Relaxed structures: F-43m ZrCoBi(110) on P21/m HfS3(001)

2 cells of ZrCoBi(110) on 3 of HfS3(001), with [001] along [1-10]; the film is strained by +1.2% and +0.9% in the plane and −0.7% along its normal. The learned potential PET-MAD placed the film on the substrate, for up to three pairs of terminations. DFT then relaxed up to 6 Å on each side of the interface, with the rest of the substrate held and the rest of the film rigid, and the same atoms of each slab alone.

The interface (22 Bi, 22 Co, 18 Hf, 54 S and 22 Zr atoms), relaxed in r2SCAN+rVV10:
138
Lattice="3.5909 5.0957 0 -7.1818 5.0957 0 0 0 61.44" pbc="T T F"
S -2.698 1.917 6.747
S 0.893 1.917 6.747
S -6.282 4.937 6.737
S -2.692 4.937 6.737
S 0.899 4.937 6.737
S -2.698 7.012 6.747
Hf -0.899 0.877 8.296
Hf -4.49 5.973 8.296
Hf -0.899 5.973 8.296
S -4.49 3.425 9.197
S -0.899 3.425 9.197
S -4.49 8.521 9.197
S -6.285 5.97 10.144
S -2.694 5.97 10.144
S 0.897 5.97 10.144
Hf -2.693 3.424 11.041
Hf 0.898 3.423 11.041
Hf -2.693 8.519 11.041
S -0.898 2.38 12.587
S -4.489 4.452 12.602
S -0.898 4.452 12.602
S 2.693 4.452 12.602
S -4.489 7.475 12.587
S -0.898 7.475 12.587
S -6.284 6.12 15.645
S -2.693 6.12 15.645
S 0.898 6.12 15.645
S -2.693 3.098 15.66
S 0.898 3.098 15.66
S -2.693 8.193 15.66
Hf -0.898 2.054 17.205
Hf -4.489 7.149 17.205
Hf -0.898 7.149 17.205
S -4.489 4.603 18.107
S -0.898 4.603 18.107
S 2.693 4.603 18.107
S -2.693 2.053 19.059
S 0.898 2.053 19.059
S -2.693 7.149 19.059
Hf -6.284 4.602 19.96
Hf -2.693 4.602 19.96
Hf 0.898 4.602 19.96
S -4.489 3.558 21.505
S -0.898 3.558 21.505
S -4.489 5.631 21.521
S -0.898 5.631 21.521
S 2.693 5.631 21.521
S -4.489 8.654 21.505
S -2.693 2.203 24.563
S 0.898 2.203 24.563
S -2.693 4.276 24.579
S 0.898 4.276 24.579
S -2.693 7.299 24.563
S -2.693 9.372 24.579
Hf -4.489 3.232 26.124
Hf -0.898 3.232 26.124
Hf -4.489 8.328 26.124
S -0.889 5.804 27.046
S -0.853 0.664 27.086
S -4.524 5.78 27.066
S -2.706 3.227 27.95
S 0.909 3.225 27.966
S -2.672 8.335 27.975
Hf 0.927 5.737 28.904
Hf -2.729 5.836 28.882
Hf -6.273 5.769 29.022
S -0.945 4.637 30.2
S -0.935 1.931 30.332
S -4.473 7.176 30.315
S -4.454 4.526 30.368
S 2.758 4.301 30.554
S -0.803 6.749 30.617
Zr -1.625 1.55 32.78
Zr -5.232 4.146 32.755
Co 2.891 4.263 32.819
Co -0.775 6.784 32.847
Bi 0.159 4.136 32.962
Bi -3.395 6.823 33.029
Bi 0.169 0.344 35.011
Bi -3.422 2.878 34.992
Co -4.339 5.408 34.996
Co -0.755 2.841 35.086
Zr 1.932 2.901 35.08
Zr -1.618 5.401 35.063
Zr -1.648 1.585 37.194
Zr -5.229 4.134 37.182
Bi 0.153 4.147 37.227
Co 2.853 4.136 37.2
Bi -3.434 6.691 37.202
Co -0.746 6.689 37.195
Bi 0.159 0.323 39.363
Bi -3.432 2.87 39.363
Co -0.744 2.864 39.364
Zr 1.949 2.866 39.364
Co -4.335 5.412 39.364
Zr -1.642 5.414 39.364
Zr -1.642 1.592 41.529
Zr -5.233 4.14 41.529
Bi 0.159 4.144 41.528
Co 2.847 4.138 41.529
Bi -3.432 6.692 41.528
Co -0.744 6.686 41.529
Bi 0.159 0.323 43.693
Bi -3.432 2.87 43.693
Co -0.744 2.864 43.693
Zr 1.949 2.866 43.693
Co -4.335 5.412 43.693
Zr -1.642 5.414 43.693
Zr -1.642 1.592 45.858
Zr -5.233 4.14 45.858
Bi 0.159 4.144 45.857
Co 2.847 4.138 45.858
Bi -3.432 6.692 45.857
Co -0.744 6.686 45.858
Bi 0.159 0.323 48.022
Bi -3.432 2.87 48.022
Co -0.744 2.864 48.023
Zr 1.949 2.866 48.023
Co -4.335 5.412 48.023
Zr -1.642 5.414 48.023
Zr -1.651 1.579 50.15
Zr -5.242 4.127 50.15
Bi 0.151 4.136 50.198
Co 2.846 4.136 50.153
Bi -3.44 6.684 50.198
Co -0.745 6.683 50.153
Bi 0.175 0.352 52.267
Bi -3.416 2.9 52.267
Co -0.771 2.829 52.366
Zr 1.965 2.889 52.407
Co -4.362 5.377 52.366
Zr -1.626 5.436 52.407
Zr -1.662 1.57 54.346
Zr -5.253 4.118 54.346
Co 2.835 4.124 54.281
Co -0.756 6.672 54.281
Bi 0.132 4.112 54.712
Bi -3.458 6.66 54.712

The strained slab of F-43m ZrCoBi(110) alone (22 Bi, 22 Co and 22 Zr atoms), relaxed in r2SCAN+rVV10:
66
Lattice="3.5909 5.0957 0 -7.1818 5.0957 0 0 0 35.84" pbc="T T F"
Bi 0.114 4.024 6.87
Bi -3.476 6.572 6.87
Zr -1.67 1.489 7.268
Zr -5.261 4.037 7.268
Co 2.87 4.109 7.313
Co -0.721 6.657 7.313
Co -0.747 2.795 9.229
Zr 2.012 2.889 9.19
Co -4.338 5.342 9.229
Zr -1.579 5.437 9.19
Bi 0.22 0.348 9.34
Bi -3.372 2.896 9.34
Bi 0.179 4.113 11.4
Co 2.879 4.119 11.449
Bi -3.412 6.661 11.4
Co -0.712 6.667 11.449
Zr -1.623 1.553 11.452
Zr -5.214 4.101 11.452
Bi 0.191 0.304 13.592
Co -0.712 2.845 13.592
Zr 1.98 2.848 13.593
Bi -3.4 2.852 13.592
Co -4.303 5.393 13.592
Zr -1.61 5.395 13.593
Zr -1.61 1.574 15.757
Zr -5.201 4.122 15.757
Bi 0.191 4.126 15.756
Co 2.878 4.119 15.757
Bi -3.4 6.674 15.756
Co -0.712 6.667 15.757
Bi 0.191 0.304 17.921
Co -0.712 2.845 17.922
Zr 1.98 2.848 17.922
Bi -3.4 2.852 17.921
Co -4.303 5.393 17.922
Zr -1.61 5.395 17.922
Zr -1.61 1.574 20.086
Zr -5.201 4.122 20.086
Bi 0.191 4.126 20.086
Co 2.878 4.119 20.086
Bi -3.4 6.674 20.086
Co -0.712 6.667 20.086
Bi 0.191 0.304 22.25
Co -0.712 2.845 22.251
Zr 1.98 2.848 22.251
Bi -3.4 2.852 22.25
Co -4.303 5.393 22.251
Zr -1.61 5.395 22.251
Zr -1.619 1.561 24.378
Zr -5.21 4.109 24.378
Bi 0.183 4.117 24.427
Co 2.877 4.117 24.381
Bi -3.408 6.665 24.427
Co -0.713 6.665 24.381
Bi 0.207 0.333 26.495
Bi -3.384 2.881 26.495
Co -0.739 2.811 26.594
Zr 1.996 2.87 26.635
Co -4.33 5.359 26.594
Zr -1.595 5.418 26.635
Co 2.866 4.106 28.509
Co -0.724 6.654 28.509
Zr -1.631 1.551 28.574
Zr -5.222 4.099 28.574
Bi 0.164 4.093 28.941
Bi -3.427 6.641 28.941
